Relaxed surfaces of Ca3Al2O6 (I4/mmm)

Miller indices refer to the conventional cell with roughly a = 3.7 Å, c = 18.9 Å. A slab's termination, or an adsorbate's site, needn't be the most stable one. Unless it was free, the lattice is the bulk crystal's, which may come from another functional.

A (001) slab (4 Al, 6 Ca and 12 O atoms), relaxed in r2SCAN+rVV10:
22
Lattice="3.6464 0 0 0 3.6464 0 0 0 31.8521" pbc="T T F"
O 0 0 7.502
Ca 1.823 1.823 7.79
Al 0 0 9.275
O 1.823 0 9.652
O 0 1.823 9.652
Ca 1.823 1.823 11.219
O 1.823 0 12.782
O 0 1.823 12.782
Al 0 0 13.144
Ca 1.823 1.823 14.662
O 0 0 14.927
O 1.823 1.823 16.925
Ca 0 0 17.19
Al 1.823 1.823 18.708
O 1.823 0 19.07
O 0 1.823 19.07
Ca 0 0 20.633
O 1.823 0 22.201
O 0 1.823 22.201
Al 1.823 1.823 22.577
Ca 0 0 24.062
O 1.823 1.823 24.35

A (001) slab with Ca2O2 beyond the crystal's formula (2 Al, 5 Ca and 8 O atoms), relaxed in r2SCAN+rVV10:
15
Lattice="3.6464 0 0 0 3.6464 0 0 0 26.9641" pbc="T T F"
Ca 0 0 7.612
O 1.823 1.823 7.692
O 0 0 9.786
Ca 1.823 1.823 10.001
Al 0 0 11.569
O 1.823 0 11.92
O 0 1.823 11.92
Ca 1.823 1.823 13.482
O 1.823 0 15.045
O 0 1.823 15.045
Al 0 0 15.395
Ca 1.823 1.823 16.963
O 0 0 17.178
O 1.823 1.823 19.272
Ca 0 0 19.352

A (001) slab with Ca4O8 beyond the crystal's formula (4 Al, 10 Ca and 20 O atoms), relaxed in r2SCAN+rVV10:
34
Lattice="3.6464 0 0 0 7.2929 0 0 0 30.7228" pbc="T T F"
O 2.363 1.523 8.65
O 2.363 5.77 8.65
Ca 0.549 0 9.208
Ca 3.327 3.646 9.355
O 1.545 2.129 9.742
O 1.545 5.164 9.742
O 0.019 0 11.598
O 3.604 3.646 11.67
Ca 1.83 1.835 11.957
Ca 1.83 5.458 11.957
Al 0.006 0 13.392
Al 3.64 3.646 13.444
O 1.828 0 13.758
O 0 1.818 13.795
O 1.816 3.646 13.829
O 0 5.475 13.795
Ca 1.823 1.823 15.361
Ca 1.823 5.47 15.361
O 1.83 0 16.894
O 0 1.828 16.928
O 0 5.465 16.928
O 1.818 3.646 16.964
Al 0.007 0 17.279
Al 3.641 3.646 17.331
Ca 1.816 1.812 18.766
Ca 1.816 5.481 18.766
O 0.043 0 19.053
O 3.627 3.646 19.125
O 2.101 1.518 20.981
O 2.101 5.775 20.981
Ca 0.319 0 21.368
Ca 3.098 3.646 21.515
O 1.283 2.124 22.073
O 1.283 5.169 22.073

A (001) slab with Ca beyond the crystal's formula (2 Al, 4 Ca and 6 O atoms, net moment 1.8 μB), relaxed in r2SCAN+rVV10:
12
Lattice="3.6464 0 0 0 3.6464 0 0 0 24.4352" pbc="T T F"
Ca 0 0 7.6
O 1.823 0 9.084
O 0 1.823 9.084
Al 1.823 1.823 9.396
Ca 0 0 10.975
O 1.823 1.823 11.201
O 0 0 13.234
Ca 1.823 1.823 13.46
Al 0 0 15.039
O 1.823 0 15.351
O 0 1.823 15.351
Ca 1.823 1.823 16.835

A (001) slab with O4 beyond the crystal's formula (4 Al, 6 Ca and 16 O atoms), relaxed in r2SCAN+rVV10:
26
Lattice="5.1568 0 0 0 5.1568 0 0 0 27.5628" pbc="T T F"
O 1.86 1.938 7.056
O 1.86 3.219 7.056
Ca 2.561 2.578 9.221
O 3.852 1.309 10.635
O 3.852 3.848 10.635
O 1.311 1.312 10.667
O 1.311 3.845 10.667
Al 2.582 0 10.969
Al 5.155 2.578 10.987
Ca 5.156 0 12.481
Ca 2.58 2.578 12.57
O 2.6 0 12.76
O 5.137 2.578 12.782
O 0.02 0 14.78
O 2.557 2.578 14.802
Ca 2.577 0 14.993
Ca 0.001 2.578 15.082
Al 0.002 0 16.576
Al 2.575 2.578 16.593
O 1.305 1.27 16.928
O 3.846 1.267 16.896
O 1.305 3.887 16.928
O 3.846 3.89 16.896
Ca 2.596 0 18.341
O 3.297 0.641 20.507
O 3.297 4.516 20.507

A (001) slab with O4 beyond the crystal's formula (4 Al, 6 Ca and 16 O atoms), relaxed in r2SCAN+rVV10:
26
Lattice="5.1568 0 0 0 5.1568 0 0 0 27.5628" pbc="T T F"
O 0.533 1.93 7.949
O 0.533 3.227 7.949
Ca 2.531 2.578 9.202
O 3.842 1.311 10.609
O 3.842 3.846 10.609
O 1.318 1.315 10.707
O 1.318 3.842 10.707
Al 2.589 0 10.977
Al 5.144 2.578 10.97
Ca 5.155 0 12.485
Ca 2.584 2.578 12.567
O 2.639 0 12.766
O 5.096 2.578 12.774
O 0.061 0 14.789
O 2.518 2.578 14.797
Ca 2.572 0 14.996
Ca 0.002 2.578 15.078
Al 0.013 0 16.592
Al 2.567 2.578 16.586
O 3.839 1.264 16.855
O 3.839 3.893 16.855
O 1.315 1.267 16.954
O 1.315 3.889 16.954
Ca 2.626 0 18.36
O 4.624 0.649 19.614
O 4.624 4.508 19.614

A (001) slab with O4 beyond the crystal's formula (4 Al, 6 Ca and 16 O atoms, net moment 3.3 μB), relaxed in r2SCAN+rVV10:
26
Lattice="5.1568 0 0 0 5.1568 0 0 0 27.5628" pbc="T T F"
O 2.622 1.948 6.884
O 2.622 3.209 6.884
Ca 2.579 2.578 9.29
O 1.307 1.309 10.648
O 3.849 1.31 10.65
O 1.307 3.847 10.648
O 3.849 3.847 10.65
Al 2.578 0 10.973
Al 0 2.578 10.991
Ca 0 0 12.472
Ca 2.578 2.578 12.573
O 2.577 0 12.761
O 0.001 2.578 12.784
O 5.155 0 14.778
O 2.579 2.578 14.802
Ca 2.579 0 14.99
Ca 0 2.578 15.091
Al 0 0 16.572
Al 2.579 2.578 16.59
O 1.307 1.269 16.913
O 3.849 1.269 16.915
O 1.307 3.888 16.913
O 3.849 3.888 16.915
Ca 2.578 0 18.272
O 2.534 0.63 20.679
O 2.534 4.526 20.679

A (001) slab with Al2Ca2O2 beyond the crystal's formula (6 Al, 8 Ca and 14 O atoms, net moment 0.3 μB), relaxed in r2SCAN+rVV10:
28
Lattice="3.6464 0 0 0 7.2929 0 0 0 28.2873" pbc="T T F"
Al 0 7.287 7.269
O 0 0 9.044
Ca 1.823 1.675 9.559
Ca 1.823 5.614 9.561
O 1.823 3.644 10.785
O 0 1.845 11.033
O 0 5.445 11.031
O 1.823 7.291 11.143
Al 0 3.646 11.31
Al 0 7.29 11.279
Ca 1.823 1.776 12.906
Ca 1.823 5.518 12.922
O 0 3.649 13.101
O 0 7.289 13.13
O 1.823 1.827 15.157
O 1.823 5.467 15.187
Ca 0 0.047 15.382
Ca 0 3.598 15.366
Al 1.823 1.826 17.008
Al 1.823 5.47 16.978
O 0 1.825 17.144
O 1.823 3.671 17.257
O 1.823 7.271 17.254
O 0 5.472 17.503
Ca 0 0.148 18.728
Ca 0 3.502 18.726
O 1.823 1.824 19.243
Al 1.823 1.829 21.019

A (316) slab (20 Al, 30 Ca and 60 O atoms), relaxed in r2SCAN+rVV10:
110
Lattice="11.0403 0 0 4.8175 10.4765 0 0 0 27.7622" pbc="T T F"
O 2.066 4.21 7.64
Al 3.257 5.421 7.882
O 4.913 5.284 8.222
O 11.503 1.526 8.802
Al 1.657 2.879 8.802
O 13.718 6.768 8.789
O 9.22 4.907 8.918
Ca 11.361 5.891 8.932
Ca 6.912 4.41 9.043
Ca 5.345 7.519 9.26
O 3.13 2.413 9.623
O 14.647 9.166 9.71
Al 11.012 0.069 9.765
O 7.414 2.209 10.026
Ca 9.759 2.981 9.982
O 7.15 6.592 10.015
O 11.949 3.943 10.051
O 10.031 7.172 10.106
Ca 5.074 1.51 10.297
Al 8.779 5.961 10.386
O 6.211 9.696 10.378
Ca 3.549 4.612 10.531
Al 13.846 7.567 10.555
Ca 8.283 8.757 11.034
Ca 7.974 0.116 11.058
O 10.302 0.941 11.143
O 5.485 3.845 11.119
O 12.73 6.172 11.086
O 8.271 4.364 11.223
O 4.341 6.871 11.23
O 10.474 9.855 11.188
Ca 1.792 1.672 11.459
Al 7.02 3.106 11.654
Al 12.016 4.598 11.797
O 13.286 8.538 12.026
Ca 11.018 7.652 12.079
O 10.895 3.191 12.244
Ca 6.336 5.987 12.187
O 3.679 0.949 12.31
O 6.407 1.52 12.343
O 8.678 6.754 12.277
Ca 4.785 9.186 12.376
O 2.515 3.906 12.475
Al 5.192 0.131 12.791
Al 10.253 1.591 12.9
O 8.982 0.291 13.212
O 11.38 5.567 13.214
Ca 4.516 3.009 13.334
Ca 9.223 4.648 13.314
O 6.651 8.339 13.33
O 7.011 3.8 13.386
Ca 2.913 6.324 13.384
O 9.379 8.974 13.445
O 0.725 0.859 13.552
Al 8.203 7.622 13.843
Al 13.275 9.155 13.919
O 4.896 5.44 14.21
O 12.099 7.802 14.317
Ca 7.438 1.652 14.449
O 9.65 2.499 14.377
Ca 12.144 3.29 14.428
O 14.827 8.438 14.432
Ca 7.525 10.452 14.378
O 5.281 0.733 14.549
O 7.679 6.009 14.55
Al 6.408 4.709 14.862
Al 11.469 6.169 14.971
O 3.106 2.394 15.287
O 10.254 4.78 15.419
Ca 5.653 7.591 15.386
O 5.766 3.109 15.518
O 12.981 5.351 15.452
O 12.8 10.023 15.485
Ca 10.325 0.313 15.575
O 8.193 8.239 15.736
Ca 10.46 9.124 15.683
Al 4.645 1.702 15.965
Al 9.641 3.194 16.108
Ca 3.829 4.628 16.303
O 8.39 1.935 16.539
O 6.097 9.905 16.532
O 11.176 2.455 16.643
O 6.359 5.359 16.619
O 11.004 6.921 16.574
O 3.931 0.127 16.676
Ca 8.687 6.184 16.704
Ca 13.195 8.02 16.728
Ca 2.072 1.688 17.231
Al 7.633 9.209 17.208
Al 7.882 0.339 17.377
O 4.227 7.08 17.384
Ca 11.587 4.79 17.465
O 4.712 2.357 17.711
O 9.247 4.091 17.736
O 11.448 9.604 17.656
O 14.329 10.184 17.747
Ca 6.901 3.319 17.78
Al 5.649 6.231 17.998
O 2.491 3.887 18.139
O 6.831 7.61 18.052
Ca 5.093 9.257 18.502
Ca 9.749 1.889 18.719
Ca 5.3 0.408 18.831
O 7.441 1.392 18.844
Al 3.963 3.42 18.96
O 5.158 4.773 18.96
O 7.761 10.008 18.973
O 0.707 1.016 19.54
Al 2.363 0.879 19.88
O 3.555 2.09 20.122

A (215) slab (14 Al, 21 Ca and 42 O atoms), relaxed in r2SCAN+rVV10:
77
Lattice="8.1537 0 0 -4.0768 10.26 0 0 0 26.9576" pbc="T T F"
O 1.981 0.505 7.812
Al -0.521 10.102 7.958
O -0.026 8.532 8.366
O 4.668 0.931 8.677
Ca 3.036 2.795 8.956
Al 0.782 0.445 9.144
O 1.343 4.41 9.103
Ca 2.305 8.99 9.067
O 7.259 1.007 9.312
Ca 0.041 6.379 9.322
O -3.365 9.093 9.849
O 3.867 4.55 9.923
O 2.292 7.02 9.922
Al 5.646 1.177 10.335
O 1.612 1.465 10.322
Ca -0.094 3.293 10.409
Al 2.342 5.296 10.404
O -1.575 5.183 10.586
Ca 4.789 6.828 10.62
Ca -0.867 9.628 10.708
O 4.034 1.735 11.037
O 1.573 9.786 11.094
O 0.811 5.305 11.461
O -0.728 7.642 11.465
O 6.516 2.106 11.684
Ca 4.89 3.925 11.826
Ca 8.108 0.044 11.912
Al 2.424 1.833 11.968
O 3.274 5.744 12.135
Al -0.82 5.965 12.061
Ca 1.648 7.641 12.163
O 0.785 2.472 12.514
O 2.407 0.182 12.724
O 4.104 8.291 12.911
O 5.704 5.982 12.955
O 3.261 2.824 13.242
Ca 4.918 0.785 13.266
Al -0.82 2.458 13.421
Ca 1.631 4.536 13.479
Al 4.081 6.614 13.536
O 0 6.247 13.715
Ca -1.657 8.287 13.692
O 7.311 0.781 14.047
O 5.712 3.09 14.002
O 0.854 8.89 14.234
O 2.477 6.6 14.444
Ca 1.613 1.431 14.794
O -0.012 3.327 14.823
Al 4.082 3.106 14.897
Al 0.838 7.239 14.99
Ca 3.307 9.027 15.046
Ca -1.629 5.147 15.132
O 4.899 6.966 15.274
O 3.989 1.43 15.493
O 2.451 3.767 15.497
O -0.772 7.337 15.921
O -2.389 9.546 15.864
Ca 0.052 9.703 16.25
Ca 6.626 2.244 16.338
O 4.837 3.889 16.371
Ca 3.355 5.779 16.548
Al 0.919 3.776 16.554
O 1.649 7.607 16.636
Al -2.384 7.895 16.623
O 0.97 2.051 17.035
O -0.606 4.521 17.035
O 2.55 10.239 17.109
Ca 3.22 2.693 17.636
O 4.156 8.064 17.645
Al 2.479 8.627 17.813
Ca 0.957 0.082 17.891
O 1.919 4.662 17.854
Ca 0.225 6.277 18.001
O -1.406 8.141 18.28
O 3.288 0.54 18.591
Al -0.294 9.229 19
O 1.28 8.567 19.145

A (211) slab (14 Al, 21 Ca and 42 O atoms), relaxed in r2SCAN+rVV10:
77
Lattice="8.1537 0 0 2.4461 9.4504 0 0 0 26.1228" pbc="T T F"
O 8.904 8.711 7.138
Al 8.096 7.278 7.431
O 8.683 5.704 7.552
O 2.913 0.842 7.802
Ca 0.175 0.182 7.953
Ca 8.168 3.657 8.248
Ca 2.654 5.9 8.498
O 6.755 7.573 8.453
O 3.61 7.886 8.635
Ca 5.006 0.427 8.661
O 6.462 2.212 8.66
O 2.59 3.745 8.819
Al 2.495 2.004 8.951
Al 5.162 7.476 9.196
O 0.826 1.86 9.478
O 4.983 5.753 9.566
Ca 4.934 3.588 9.695
O 7.248 0.011 10.062
O 3.433 1.709 10.416
Al 7.295 1.886 10.362
O 7.498 3.938 10.447
Ca 7.289 6.137 10.371
O 1.638 6.241 10.552
O 5.527 8.011 10.854
Al 9.625 7.966 10.936
Ca 1.631 3.793 11.132
Ca 1.625 0.306 11.328
O 5.75 2.002 11.385
O 8.031 7.991 11.665
Ca 4.071 6.27 11.806
O 3.96 4.037 11.946
O 8.221 1.847 12.064
Al 4.084 2.243 12.06
O 2.53 8.181 12.327
Al 6.418 7.914 12.5
Ca 6.648 3.767 12.634
O 6.408 6.088 12.71
O 2.481 1.871 12.832
Ca 6.523 0.422 13.061
O 4.857 8.423 13.291
O 9.084 4.206 13.413
Ca 8.844 6.527 13.489
Al 0.92 2.381 13.622
O 4.808 2.113 13.796
Al 3.254 8.052 14.063
O 7.271 8.448 14.059
O 3.379 6.258 14.176
Ca 3.267 4.025 14.317
O 7.461 2.304 14.458
O 9.742 8.293 14.738
Ca 3.267 0.539 14.795
Ca 5.707 6.502 14.991
Al 5.867 2.328 15.187
O 1.811 2.284 15.269
O 5.7 4.054 15.57
O 7.994 6.357 15.676
O 3.906 8.585 15.707
Ca 8.203 4.158 15.752
Al 8.197 8.409 15.76
O 5.798 0.834 16.061
Ca 2.404 6.706 16.428
O 2.355 4.541 16.556
O 6.512 8.434 16.645
Al 2.176 2.819 16.926
Al 4.843 8.29 17.172
O 4.748 6.55 17.304
Ca 8.04 0.417 17.462
O 3.728 2.409 17.487
O 9.03 8.083 17.463
Ca 4.684 4.394 17.625
O 8.737 2.721 17.67
Ca 7.324 6.638 17.874
Ca 4.717 0.662 18.17
O 1.979 0.003 18.32
O 6.809 4.591 18.571
Al 7.396 3.017 18.692
O 6.588 1.583 18.985

A (310) slab (18 Al, 27 Ca and 54 O atoms), relaxed in r2SCAN+rVV10 with the first 37 atoms held:
99
Lattice="11.0403 0 0 5.0184 9.8338 0 0 0 25.3979" pbc="T T F"
O 1.033 1.308 10.969
O 6.395 4.592 10.969
O 9.062 6.225 10.969
O 14.424 9.509 10.969
Al 2.245 0.022 11.546
O 3.765 0.953 11.546
Ca 5.695 2.135 11.546
Ca 8.632 3.934 11.546
Ca 11.568 5.732 11.546
O 13.498 6.914 11.546
Al 15.018 7.845 11.546
O 8.201 1.642 12.122
O 10.868 3.275 12.122
O 5.19 6.559 12.122
O 7.858 8.192 12.122
Ca 10.438 0.983 12.699
Ca 2.334 2.781 12.699
O 4.265 3.964 12.699
Al 5.785 4.894 12.699
Al 9.07 6.906 12.699
O 10.59 7.837 12.699
Ca 12.52 9.019 12.699
O 1.635 0.325 13.276
O 6.997 3.609 13.276
O 9.664 5.242 13.276
O 15.026 8.525 13.276
O 6.071 1.013 13.852
Al 7.591 1.944 13.852
Al 10.876 3.956 13.852
O 12.396 4.887 13.852
Ca 3.286 6.069 13.852
Ca 6.223 7.867 13.852
Ca 9.159 9.665 13.852
O 8.803 0.658 14.429
O 11.471 2.292 14.429
O 5.792 5.575 14.429
O 8.46 7.209 14.429
O 6.946 3.039 7.482
O 6.035 8.142 7.659
Ca 9.063 2.653 8.016
O 14.205 6.332 8.036
O 8.972 9.809 8.038
Ca 6.06 1.115 8.136
Al 4.885 6.837 8.199
Al 7.728 8.531 8.19
Ca 12.433 4.958 8.33
O 8.552 7.007 8.525
O 8.695 0.489 8.622
O 11.584 2.274 8.601
O 5.774 5.421 8.654
Al 6.361 3.77 9.009
Ca 11.025 0.011 9.124
Ca 2.929 1.675 9.269
Al 9.709 6.013 9.342
O 11.315 6.736 9.32
Ca 13.205 8.05 9.312
O 4.88 2.802 9.417
O 10.18 4.293 9.451
O 4.587 7.594 9.834
O 7.227 9.159 9.835
O 7.698 2.632 9.854
Al 11.489 2.94 10.295
O 12.952 3.998 10.349
O 6.621 0.034 10.417
Al 8.176 0.943 10.367
Ca 4.035 5.001 10.391
Ca 6.817 6.784 10.373
Ca 9.728 8.739 10.442
Al 1.66 1.024 15.031
O 3.215 1.933 14.981
Ca 5.126 3.061 14.956
Ca 8.037 5.016 15.025
Ca 10.819 6.8 15.007
O 12.942 7.802 15.049
Al 14.406 8.86 15.102
O 7.156 9.169 15.544
O 7.628 2.642 15.563
O 10.267 4.206 15.564
O 4.674 7.508 15.947
O 9.974 8.999 15.981
Ca 6.907 0.292 16.129
Ca 12.689 3.75 16.086
O 3.539 5.065 16.078
Al 5.146 5.787 16.056
Ca 9.851 1.956 16.274
Al 8.493 8.03 16.389
O 9.081 6.379 16.744
O 1.14 1.477 16.776
O 14.311 9.527 16.797
O 6.302 4.793 16.873
Ca 13.461 6.842 17.068
Al 7.126 3.27 17.208
Al 9.969 4.964 17.199
Ca 3.776 0.852 17.262
O 5.882 1.992 17.359
O 11.689 5.468 17.362
Ca 5.792 9.148 17.382
O 8.819 3.659 17.739
O 7.908 8.762 17.916

A (318) slab (20 Al, 30 Ca and 60 O atoms), relaxed in r2SCAN+rVV10 with the first 46 atoms held:
110
Lattice="11.0403 0 0 -3.6131 10.9504 0 0 0 27.0385" pbc="T T F"
Ca 7.955 6.267 11.535
O -1.757 10.348 11.496
Ca 0.276 4.948 11.612
O 9.988 0.867 11.652
O 3.384 1.724 11.921
O 1.577 7.199 11.921
Al 5.457 7.872 11.903
Ca 2.61 9.361 12.092
O 7.255 0.573 12.262
O 5.449 6.048 12.262
Al -0.237 10.85 12.28
O -1.155 6.904 12.531
Ca 0.878 1.504 12.648
Ca 8.557 2.823 12.571
O 6.977 8.373 12.688
Al 6.059 4.428 12.939
O 2.179 3.755 12.957
O 0.373 9.23 12.957
Ca 3.212 5.917 13.127
O 6.051 2.604 13.297
Al 0.365 7.406 13.315
O 4.244 8.079 13.297
O -0.553 3.46 13.567
Ca 5.546 10.33 13.606
O 7.579 4.929 13.723
Ca -2.133 9.01 13.683
O 2.782 0.311 13.992
Al 6.661 0.984 13.975
O 0.975 5.786 13.992
Ca 3.814 2.473 14.163
O 4.847 4.635 14.333
O 3.04 10.11 14.333
Al 0.967 3.962 14.351
O 0.049 0.016 14.602
Ca 6.148 6.886 14.642
Ca -1.531 5.566 14.719
O 8.181 1.485 14.759
O 1.577 2.342 15.028
O -0.229 7.817 15.028
Al 3.65 8.49 15.01
Ca 0.803 9.979 15.198
Al 1.569 0.518 15.386
O 5.449 1.191 15.368
O 3.642 6.666 15.368
O 8.079 7.523 15.638
Ca 6.75 3.442 15.677
O 6.743 8.437 7.772
O -0.059 3.766 8.018
Al 6.872 10.123 8.11
O 0.774 0.08 8.637
Ca 1.95 4.391 8.642
Ca -1.147 5.526 8.62
O 3.452 6.359 8.766
O 7.37 5.277 8.858
Al 7.27 7.142 8.902
Ca 4.308 8.501 8.937
O 5.525 10.715 9.012
Ca -0.577 2.143 9.358
O 0.658 6.205 9.596
O -2.247 7.563 9.641
Ca 2.661 0.899 9.716
O 3.878 3.022 9.739
Al 7.77 3.806 9.929
Ca 4.926 5.174 9.922
O 2.412 8.516 9.935
O 7.927 2.015 9.981
Al 2.264 6.761 10.139
O 6.071 7.398 10.178
O 1.232 2.753 10.549
Ca -0.06 8.387 10.531
O 9.291 4.329 10.627
Al 8.481 0.352 10.785
Ca 7.397 9.667 10.764
O 0.832 10.695 10.807
O 2.814 5.118 10.914
Ca 5.567 1.776 10.984
Al 2.779 3.323 11.246
O 6.577 4.006 11.194
O 4.945 9.504 11.203
Ca 10.064 2.138 15.673
O 5.228 8.936 15.674
O 0.407 4.359 16.068
Al 4.242 5.074 16.105
O -1.42 9.824 16.157
Ca 1.439 6.559 16.275
O 4.22 3.307 16.375
Al -1.436 7.994 16.473
O 2.519 8.731 16.496
Ca 7.035 9.695 16.481
O 8.711 4.296 16.563
Ca 7.391 0.142 16.709
O 5.791 5.74 16.701
Al 4.977 1.87 17.037
O 0.961 0.954 17.104
Ca 2.148 3.133 17.33
Al -0.79 4.531 17.348
O -0.877 6.401 17.337
O 9.439 0.527 17.362
O 2.975 5.356 17.425
O 6.592 2.043 17.543
Ca 4.273 7.392 17.623
Ca 7.631 6.257 17.659
O 3.69 1.148 17.875
O -2.365 8.532 18.232
Al -0.347 1.235 18.305
O -0.319 3.047 18.307
Ca -1.272 10.611 18.354
O 6.061 8.112 18.836
Al 7.338 9.14 19.182
O -3.446 10.834 19.452

A (217) slab (16 Al, 24 Ca and 48 O atoms), relaxed in r2SCAN+rVV10:
88
Lattice="8.1537 0 0 0.8154 11.0101 0 0 0 25.9493" pbc="T T F"
O 3.799 2.382 6.86
O 7.093 9.977 7.185
Ca 4.884 0.633 7.803
Ca 5.169 3.778 7.842
Al 2.659 2.248 8.146
Ca 8.859 10.964 8.118
O 6.802 1.877 8.324
O 1.297 3.299 8.313
O 1.846 7.572 8.257
Ca 1.001 5.617 8.425
O 7.083 4.662 8.529
O 2.196 0.605 8.575
Al 6.485 9.139 8.551
Ca 3.956 7.464 8.7
O 4.769 9.628 8.744
Al 7.818 3.133 8.966
O 6.473 7.559 9.245
O 3.856 2.595 9.489
O 4.098 5.375 9.59
O 7.34 10.035 9.825
Al 3.384 10.215 9.772
Ca 0.843 8.229 10.09
O 1.597 10.483 10.316
Ca 6.432 5.709 10.424
Al 3.808 3.945 10.567
O 8.055 3.21 10.732
O 3.293 8.489 10.685
O 0.717 6.095 10.879
Ca 1.703 1.632 10.982
O 4.15 10.976 11.18
Ca 5.67 9.052 11.334
Al 8.156 10.669 11.309
O 2.329 3.823 11.481
Al 0.721 4.583 11.82
Ca 3.169 6.518 11.842
O 4.946 4.143 11.915
O 5.79 0.35 12.005
Ca 6.561 2.468 12.308
O 5.652 6.966 12.322
O 8.198 9.136 12.271
O 0.136 0.735 12.485
Ca 2.507 9.8 12.64
Al 4.136 0.511 12.717
O 7.28 4.68 12.737
O 2.505 1.238 13.212
Al 5.649 5.407 13.232
Ca 8.093 7.128 13.31
O 1.495 5.183 13.464
Ca 3.223 3.45 13.641
O 4.948 9.961 13.627
O 2.402 7.791 13.678
O 3.994 5.568 13.945
O 4.838 1.775 14.034
Al 0.91 1.334 14.129
Ca 7.43 10.409 14.107
O 7.455 2.094 14.468
Al 2.443 6.259 14.641
Ca 4.93 7.876 14.616
O 6.45 5.951 14.77
Ca 8.082 4.285 14.967
O 1.729 10.832 15.07
O 1.729 2.708 15.217
O 7.307 8.438 15.264
Al 5.976 1.973 15.382
Ca 3.352 0.208 15.525
O 0.849 6.445 15.634
Ca 1.603 8.699 15.859
O 3.26 6.893 16.125
Al 7.216 6.712 16.177
O 5.686 0.543 16.36
O 5.929 3.323 16.46
O 4.126 9.369 16.704
Al 1.966 2.784 16.983
O 5.831 7.299 17.206
Ca 6.644 9.464 17.249
O 2.702 1.256 17.42
O 7.588 5.312 17.374
Al 4.115 7.788 17.398
Ca 0.629 0.301 17.524
O 0.334 2.619 17.636
O 2.982 4.041 17.625
O 8.754 9.356 17.692
Al 7.125 3.669 17.803
Ca 1.741 5.964 17.831
Ca 4.616 2.139 18.107
Ca 4.901 5.284 18.147
O 3.507 6.951 18.765
O 5.985 3.536 19.089
